Relaxed surfaces of PbZrO3 (Imma)

Miller indices refer to the conventional cell with roughly a = 5.8 Å, b = 8.2 Å, c = 5.9 Å. A slab's termination, or an adsorbate's site, needn't be the most stable one. Unless it was free, the lattice is the bulk crystal's, which may come from another functional.

A (010) slab (18 O, 6 Pb and 6 Zr atoms), relaxed in r2SCAN with the first 10 atoms held:
30
Lattice="5.8569 0 0 0 5.897 0 0 0 25.6176" pbc="T T F"
O 0 0.443 11.598
O 2.928 2.506 11.598
Pb 0 3.061 11.598
Pb 2.928 5.785 11.598
O 1.464 4.423 13.274
O 4.393 4.423 13.274
Zr 0 0 13.647
Zr 2.928 2.948 13.647
O 1.464 1.474 14.02
O 4.393 1.474 14.02
Pb 0 3.023 7.452
Pb 2.928 5.823 7.452
O 2.928 3.649 7.595
O 0 5.197 7.595
O 1.464 1.474 9.069
O 4.393 1.474 9.069
Zr 0 0.006 9.532
Zr 2.928 2.943 9.532
O 1.464 4.423 9.963
O 4.393 4.423 9.963
O 2.928 3.344 15.728
O 0 5.501 15.728
Pb 2.928 0.222 15.862
Pb 0 2.727 15.862
O 1.464 1.474 17.459
O 4.393 1.474 17.459
Zr 2.928 3.084 17.66
Zr 0 5.762 17.66
O 1.464 4.423 18.054
O 4.393 4.423 18.054
